Relaxed point defects in SK2 (Fm-3m)

Each is one defect in a periodic cell, named by the atoms that it adds and removes. Nearby atoms may have rearranged, and its site needn't be the most stable one. Unless it was free, the lattice is the bulk crystal's, which may come from another functional.

P in place of one S atom (K32PS15, charge +1, atomic moments summing to 0.9 μB), relaxed in r2SCAN+rVV10:
48
Lattice="-7.3581 7.3581 -7.3581 7.3581 7.3581 -7.3581 -7.3581 -7.3581 -7.3581" pbc="T T T"
K -5.525 5.522 -16.542
K -5.526 9.188 -16.541
S -11.022 3.682 -14.719
S -3.696 3.681 -14.718
S -7.36 7.355 -14.719
K -9.162 1.843 -12.873
K -5.556 1.842 -12.874
K -5.526 5.523 -12.895
K -1.835 5.532 -12.885
K -5.527 9.188 -12.895
K -1.834 9.178 -12.886
K -12.732 1.93 -12.786
K -1.985 1.929 -12.787
S -0.002 3.648 -11.068
S -0.001 11.062 -11.068
S -11.023 -0.003 -11.034
S -3.695 -0.002 -11.035
S -7.359 3.704 -11.012
S -3.665 7.355 -11.044
S 3.661 7.356 -11.045
K -5.376 5.422 -9.294
K 5.371 5.422 -9.294
K -5.375 9.289 -9.293
K 5.371 9.287 -9.295
K -9.194 -1.827 -9.194
K -5.525 -1.826 -9.194
K -1.835 -1.836 -9.185
K -9.193 1.821 -9.193
K -5.525 1.821 -9.193
K -1.834 1.83 -9.184
K -1.805 5.509 -9.206
K 1.802 5.509 -9.207
K -1.805 9.201 -9.205
K 1.802 9.201 -9.206
S -7.36 -0.004 -7.361
S -3.665 3.672 -7.36
S 3.662 3.671 -7.36
P -7.36 7.355 -7.362
S -0.002 7.355 -7.361
K -5.526 -1.826 -5.528
K -1.834 -1.836 -5.536
K -5.527 1.82 -5.528
K -1.834 1.83 -5.537
K -1.805 5.51 -5.515
K 1.802 5.51 -5.515
K -5.375 5.423 -5.427
K 5.372 5.421 -5.429
S -0.001 3.648 -3.654

P in place of one S atom (K32PS15, charge +3), relaxed in r2SCAN+rVV10:
48
Lattice="-7.3581 7.3581 -7.3581 7.3581 7.3581 -7.3581 -7.3581 -7.3581 -7.3581" pbc="T T T"
S -7.255 3.681 -18.366
K -2.558 11.83 -17.272
K -9.131 5.51 -16.576
K -9.22 1.836 -16.489
K -5.509 5.604 -16.455
K -5.502 9.106 -16.456
K -5.644 1.924 -16.313
S -7.33 -0.007 -14.699
S -7.343 7.353 -14.687
S -11.014 3.667 -14.622
S -3.67 3.806 -14.649
S -3.673 10.897 -14.634
K -1.867 1.976 -12.951
K -8.964 5.419 -12.998
K -9.098 -1.755 -12.866
K -9.098 1.748 -12.86
K -1.873 12.728 -12.929
K -5.439 -1.804 -12.843
K -5.435 1.792 -12.844
K -5.484 5.555 -12.796
K -5.486 9.151 -12.792
K -1.812 5.581 -12.721
K -1.811 9.128 -12.722
K -12.638 -1.942 -12.638
K -12.616 1.946 -12.616
S -3.508 -0.005 -11.111
S -7.291 -3.551 -11.027
S -7.277 3.539 -11.03
S 0.094 3.667 -11.014
S -10.918 -0.021 -10.918
S -3.752 7.355 -10.866
K -10.047 -4.344 -10.046
K -5.592 -5.381 -9.227
K -5.365 -1.777 -9.169
K -5.364 1.77 -9.168
K -1.774 1.837 -9.221
K -5.571 5.371 -9.231
K -1.861 5.51 -9.132
K -8.987 -1.665 -8.986
K -9.006 1.652 -9.005
K 1.717 5.418 -8.964
S -3.651 3.681 -7.254
S -7.183 0 -7.182
K -1.597 1.925 -5.642
K -5.49 -1.883 -5.488
K -5.49 1.876 -5.49
S -3.36 0.023 -3.365
P -1.9 0.098 -1.921

P in place of one S atom (K32PS15, charge +2, atomic moments summing to 0.4 μB), loosely relaxed in r2SCAN+rVV10:
48
Lattice="-7.3581 7.3581 -7.3581 7.3581 7.3581 -7.3581 -7.3581 -7.3581 -7.3581" pbc="T T T"
K -9.166 5.508 -16.602
K -9.255 1.843 -16.524
K -5.564 5.606 -16.478
K -5.559 9.108 -16.477
K -5.555 1.925 -16.39
S -3.737 3.913 -14.622
S -3.735 10.803 -14.616
K -1.872 1.938 -13.078
K -1.877 12.775 -13.047
K -9.12 -1.752 -12.922
K -5.422 -1.788 -12.923
K -9.118 1.75 -12.917
K -5.416 1.787 -12.92
K -9.041 5.433 -12.899
K -5.565 5.571 -12.78
K -5.562 9.145 -12.774
K -12.674 -1.963 -12.674
K -12.666 1.96 -12.666
K -1.876 5.593 -12.734
K -1.871 9.116 -12.736
S -3.507 -0.002 -11.156
S -7.264 -3.446 -11.095
S -7.258 3.445 -11.093
S -10.985 -0.01 -10.986
S 0.054 3.681 -11.045
S 0.055 11.03 -11.042
S -3.797 7.357 -10.865
K -9.681 -4.51 -9.681
K -9.588 4.562 -9.588
K -1.808 1.843 -9.256
K -5.719 -5.421 -9.23
K -5.376 -1.765 -9.234
K -5.378 1.758 -9.229
K -5.688 5.416 -9.235
K -1.885 5.508 -9.166
K -9.068 -1.618 -9.068
K -9.083 1.615 -9.083
K 1.817 5.432 -9.04
P 5.935 7.408 -8.776
S 0.037 7.356 -7.426
S -3.686 -3.677 -7.304
S -0.068 -0.002 -7.322
S -3.684 3.672 -7.304
S -7.232 0.003 -7.232
K -1.674 1.925 -5.556
K -5.547 -1.906 -5.547
K -5.542 1.9 -5.542
S -2.938 0.003 -2.939

P in place of one S atom (K72PS35, charge -1), relaxed in r2SCAN+rVV10:
108
Lattice="0 -7.3581 14.7163 14.7163 0 7.3581 -7.3581 14.7163 0" pbc="T T T"
K 1.839 1.841 1.838
K -1.838 5.497 1.836
K -1.828 9.18 1.843
K -5.517 12.876 1.84
S 3.726 0 3.727
S 0 3.727 3.726
S -3.677 7.357 3.685
S 3.679 7.358 3.678
S 0.001 11.032 3.68
K 1.838 -1.837 5.502
K -1.841 1.84 5.494
K 1.839 1.841 5.494
K 5.535 1.845 5.526
K 9.214 1.838 5.52
K -1.843 5.526 5.529
K 1.845 5.53 5.524
K 5.521 5.523 5.52
K -5.515 9.186 5.536
K -1.841 9.2 5.516
K 1.832 9.187 5.514
K 5.517 9.221 5.516
K -1.822 12.874 5.53
K 1.861 12.881 5.519
S 0 0.011 7.351
S 7.365 0.001 7.368
S -3.679 3.678 7.357
S 3.681 3.681 7.364
S 10.989 3.726 7.357
S 0.001 7.358 7.358
S 7.348 7.366 7.358
S -3.673 11.036 7.358
S 3.631 10.99 7.356
K 1.844 -1.832 9.181
K 5.523 -1.837 9.195
K 9.222 -1.841 9.198
K -1.837 1.837 9.193
K 1.836 1.84 9.188
K 5.528 1.837 9.197
K 9.223 1.839 9.198
K 12.878 1.838 9.198
K -1.834 5.514 9.186
K 1.839 5.519 9.197
K 5.519 5.528 9.194
K 9.19 5.535 9.202
K -5.522 9.197 9.219
K -1.829 9.201 9.189
K 1.829 9.192 9.201
K 5.518 9.222 9.196
K 9.196 9.214 9.195
K 5.518 12.877 9.195
S 7.358 -3.679 11.036
S -0.001 -3.63 10.99
S 3.681 0.007 11.034
S 0.006 3.677 11.035
S 7.352 3.681 11.039
S -3.632 7.359 10.988
S 3.677 7.352 11.038
S 10.991 -0.002 11.084
S 7.359 10.989 11.083
K 1.841 -5.518 12.876
K -1.838 -1.856 12.879
K 1.841 -1.863 12.876
K 5.53 -1.833 12.871
K 9.187 -1.843 12.883
K 12.881 -1.839 12.854
K -1.832 1.824 12.872
K 1.839 1.83 12.88
K 5.519 1.839 12.877
K 9.192 1.843 12.887
K -5.519 5.52 12.875
K -1.865 5.519 12.875
K 1.83 5.522 12.876
K 5.522 5.519 12.886
K 9.196 5.521 12.88
K -1.863 9.199 12.874
K 1.835 9.196 12.878
K 5.514 9.19 12.892
P 0.001 -7.357 14.714
S 11.031 -3.678 14.715
S 3.728 -3.632 14.715
S 0.01 -0.007 14.716
S 7.358 0.001 14.715
S -3.631 3.633 14.717
S 3.677 3.678 14.71
S 7.358 7.348 14.722
S -0.007 7.358 14.705
K 9.18 -5.514 16.544
K 12.873 -1.828 16.538
K 5.514 1.829 16.549
K 9.201 1.832 16.544
K 1.823 5.515 16.547
K 5.497 -5.522 16.554
K 1.841 -1.862 16.557
K 5.527 -1.828 16.558
K 9.2 -1.841 16.558
K 1.837 1.836 16.553
K -1.856 5.521 16.553
K 5.519 5.518 16.579
K 9.199 5.517 16.579
K 5.521 9.196 16.572
S 7.359 3.631 18.347
S 3.632 7.36 18.346
S 7.357 -3.673 18.394
S 11.036 0.001 18.39
K 12.875 -5.517 20.233
K 9.186 -1.822 20.231
K 9.196 1.862 20.238
K 5.519 5.518 20.233

P in place of one S atom (K72PS35, atomic moments summing to 0.4 μB), relaxed in r2SCAN+rVV10:
108
Lattice="0 -7.3581 14.7163 14.7163 0 7.3581 -7.3581 14.7163 0" pbc="T T T"
P 0 0.001 -0.001
K -1.839 5.518 1.833
K -1.834 9.186 1.842
K 1.912 1.851 1.89
K -5.455 12.85 1.914
S 3.717 0.002 3.716
S 0.003 3.675 3.678
S -3.678 7.353 3.678
S 3.679 7.358 3.679
S 0.001 11.029 3.677
K 1.841 -1.835 5.53
K -1.842 1.838 5.526
K 1.847 1.832 5.532
K 5.537 1.845 5.535
K 9.192 1.835 5.52
K -1.835 5.514 5.519
K 1.841 5.518 5.515
K 5.521 5.525 5.524
K -5.513 9.188 5.528
K -1.841 9.191 5.51
K 1.841 9.187 5.518
K 5.515 9.199 5.52
K -1.824 12.873 5.529
K 1.825 12.883 5.514
S 0.002 0.005 7.361
S 7.363 -0.001 7.368
S -3.679 3.679 7.358
S 3.684 3.681 7.361
S 11.028 3.687 7.357
S 0.008 7.352 7.35
S 7.356 7.363 7.36
S -3.672 11.037 7.356
S 3.668 11.029 7.359
K 1.843 -1.836 9.192
K 5.518 -1.835 9.199
K 9.194 -1.839 9.206
K -1.837 1.836 9.201
K 1.841 1.843 9.196
K 5.524 1.839 9.205
K 9.185 1.841 9.201
K -1.826 5.513 9.183
K 1.847 5.514 9.201
K 5.513 5.528 9.198
K 9.196 5.523 9.198
K -5.522 9.2 9.18
K -1.824 9.196 9.181
K 1.837 9.195 9.195
K 5.52 9.191 9.203
K 9.194 9.194 9.197
K 12.809 1.845 9.253
K 5.456 12.846 9.274
S -0.003 -3.662 11.018
S 7.358 -3.679 11.037
S 3.681 -0.001 11.034
S 0.003 3.672 11.038
S 7.355 3.687 11.037
S -3.645 7.358 10.998
S 3.677 7.36 11.04
S 11.003 0 11.077
S 7.361 11.021 11.056
K 1.902 -5.488 12.8
K -5.451 5.513 12.821
K -1.836 -1.836 12.877
K 1.838 -1.832 12.871
K 5.522 -1.836 12.879
K 9.182 -1.837 12.893
K 12.88 -1.841 12.894
K -1.838 1.836 12.877
K 1.845 1.831 12.877
K 5.511 1.844 12.873
K 9.185 1.846 12.892
K -1.827 5.517 12.873
K 1.834 5.519 12.869
K 5.517 5.516 12.878
K 9.195 5.523 12.873
K -1.836 9.198 12.868
K 1.84 9.193 12.875
K 5.515 9.195 12.883
S 3.691 -3.67 14.715
S 11.03 -3.678 14.719
S 0.002 -0.004 14.715
S 7.35 0.007 14.724
S -3.67 3.671 14.718
S 3.674 3.677 14.714
S -0.004 7.359 14.706
S 7.356 7.354 14.713
K 9.183 -5.514 16.545
K 12.872 -1.83 16.546
K 1.821 5.514 16.54
K 5.511 5.526 16.542
K 9.2 5.521 16.549
K 5.518 9.194 16.544
K 5.533 -5.524 16.561
K 1.843 -1.84 16.554
K 5.517 -1.828 16.556
K 9.199 -1.832 16.565
K 1.837 1.834 16.55
K 5.518 1.84 16.56
K 9.193 1.844 16.555
K -1.834 5.524 16.554
S 7.358 -3.67 18.398
S 11.036 0.005 18.397
S 7.356 3.684 18.396
S 3.641 7.357 18.358
K 12.813 -5.491 20.16
K 9.193 -1.827 20.232
K 9.197 1.84 20.242
K 5.446 5.508 20.184
